Relaxed structures: KIn2CP

Biaxial strain was applied to KIn2CP in the (110) plane. Positive strain is tensile. Indices refer to the conventional cell of the ordered crystal (P4mm). The atoms and the rest of the lattice relaxed, so that the only stress is the imposed one.

KIn2CP (P4mm), relaxed in PBE (VASP):
{"group": "P4mm", "cell": {"a": 4.326, "c": 7.025}, "sites": [["C", "1b", 0.5, 0.5, 0.3228], ["In", "2c", 0, 0.5, 0.4485], ["K", "1b", 0.5, 0.5, 0.913], ["P", "1a", 0, 0, 0.6847]]}

KIn2CP (P4mm), relaxed in LDA (CP2K) (doubtful: it relaxed to a cell whose proportions differ from the given one's by over 8%):
{"group": "P4mm", "cell": {"a": 4.347, "c": 6.367}, "sites": [["C", "1b", 0.5, 0.5, 0.3459], ["In", "2c", 0, 0.5, 0.4419], ["K", "1b", 0.5, 0.5, 0.901], ["P", "1a", 0, 0, 0.687]]}

KIn2CP (P4mm), -0.75% biaxial strain in the (110) plane, relaxed in r2SCAN (VASP):
{"group": "Cmm2", "cell": {"a": 6.04, "b": 6.103, "c": 6.852}, "sites": [["C", "2b", 0, 0.5, 0.3274], ["In", "4c", 0.25, 0.25, 0.4471], ["K", "2b", 0, 0.5, 0.9098], ["P", "2a", 0, 0, 0.6861]]}

KIn2CP (P4mm), -0.75% biaxial strain in the (110) plane, relaxed in PBE (VASP):
{"group": "Cmm2", "cell": {"a": 6.071, "b": 6.133, "c": 6.975}, "sites": [["C", "2b", 0, 0.5, 0.3219], ["In", "4c", 0.25, 0.25, 0.4484], ["K", "2b", 0, 0.5, 0.9121], ["P", "2a", 0, 0, 0.6868]]}

KIn2CP (P4mm), -0.75% biaxial strain in the (110) plane, relaxed in LDA (CP2K) (doubtful: it relaxed to a cell whose proportions differ from the given one's by over 8%):
{"group": "Cmm2", "cell": {"a": 6.102, "b": 6.161, "c": 6.32}, "sites": [["C", "2b", 0, 0.5, 0.3445], ["In", "4c", 0.25, 0.25, 0.4417], ["K", "2b", 0, 0.5, 0.9001], ["P", "2a", 0, 0, 0.6895]]}

KIn2CP (P4mm), -1.5% biaxial strain in the (110) plane, relaxed in r2SCAN (VASP):
{"group": "Cmm2", "cell": {"a": 5.995, "b": 6.119, "c": 6.8}, "sites": [["C", "2b", 0, 0.5, 0.3265], ["In", "4c", 0.25, 0.25, 0.447], ["K", "2b", 0, 0.5, 0.9089], ["P", "2a", 0, 0, 0.6882]]}

KIn2CP (P4mm), -1.5% biaxial strain in the (110) plane, relaxed in PBE (VASP):
{"group": "Cmm2", "cell": {"a": 6.025, "b": 6.149, "c": 6.922}, "sites": [["C", "2b", 0, 0.5, 0.321], ["In", "4c", 0.25, 0.25, 0.4482], ["K", "2b", 0, 0.5, 0.9111], ["P", "2a", 0, 0, 0.6889]]}

KIn2CP (P4mm), -1.5% biaxial strain in the (110) plane, relaxed in LDA (CP2K) (doubtful: it relaxed to a cell whose proportions differ from the given one's by over 8%):
{"group": "Cmm2", "cell": {"a": 6.056, "b": 6.175, "c": 6.272}, "sites": [["C", "2b", 0, 0.5, 0.3432], ["In", "4c", 0.25, 0.25, 0.4415], ["K", "2b", 0, 0.5, 0.8993], ["P", "2a", 0, 0, 0.692]]}

KIn2CP (P4mm), -2.25% biaxial strain in the (110) plane, relaxed in r2SCAN (VASP):
{"group": "Cmm2", "cell": {"a": 5.949, "b": 6.136, "c": 6.748}, "sites": [["C", "2b", 0, 0.5, 0.3256], ["In", "4c", 0.25, 0.25, 0.4468], ["K", "2b", 0, 0.5, 0.908], ["P", "2a", 0, 0, 0.6903]]}

KIn2CP (P4mm), -2.25% biaxial strain in the (110) plane, relaxed in PBE (VASP):
{"group": "Cmm2", "cell": {"a": 5.979, "b": 6.165, "c": 6.869}, "sites": [["C", "2b", 0, 0.5, 0.3202], ["In", "4c", 0.25, 0.25, 0.4481], ["K", "2b", 0, 0.5, 0.9102], ["P", "2a", 0, 0, 0.691]]}

KIn2CP (P4mm), -2.25% biaxial strain in the (110) plane, relaxed in LDA (CP2K) (doubtful: it relaxed to a cell whose proportions differ from the given one's by over 8%):
{"group": "Cmm2", "cell": {"a": 6.01, "b": 6.189, "c": 6.224}, "sites": [["C", "2b", 0, 0.5, 0.342], ["In", "4c", 0.25, 0.25, 0.4412], ["K", "2b", 0, 0.5, 0.8984], ["P", "2a", 0, 0, 0.6946]]}

KIn2CP (P4mm), -2.25% biaxial strain in the (110) plane, other dimensions held, relaxed in r2SCAN (VASP):
{"group": "Cmm2", "cell": {"a": 5.949, "b": 6.086, "c": 6.748}, "sites": [["C", "2b", 0, 0.5, 0.3235], ["In", "4c", 0.25, 0.25, 0.4471], ["K", "2b", 0, 0.5, 0.908], ["P", "2a", 0, 0, 0.6919]]}

KIn2CP (P4mm), -2.25% biaxial strain in the (110) plane, other dimensions held, relaxed in PBE (VASP):
{"group": "Cmm2", "cell": {"a": 5.979, "b": 6.117, "c": 6.869}, "sites": [["C", "2b", 0, 0.5, 0.3184], ["In", "4c", 0.25, 0.25, 0.4484], ["K", "2b", 0, 0.5, 0.91], ["P", "2a", 0, 0, 0.6924]]}

KIn2CP (P4mm), -2.25% biaxial strain in the (110) plane, other dimensions held, relaxed in LDA (CP2K) (doubtful: it relaxed to a cell whose proportions differ from the given one's by over 8%):
{"group": "Cmm2", "cell": {"a": 6.01, "b": 6.148, "c": 6.224}, "sites": [["C", "2b", 0, 0.5, 0.3397], ["In", "4c", 0.25, 0.25, 0.4416], ["K", "2b", 0, 0.5, 0.8982], ["P", "2a", 0, 0, 0.6964]]}
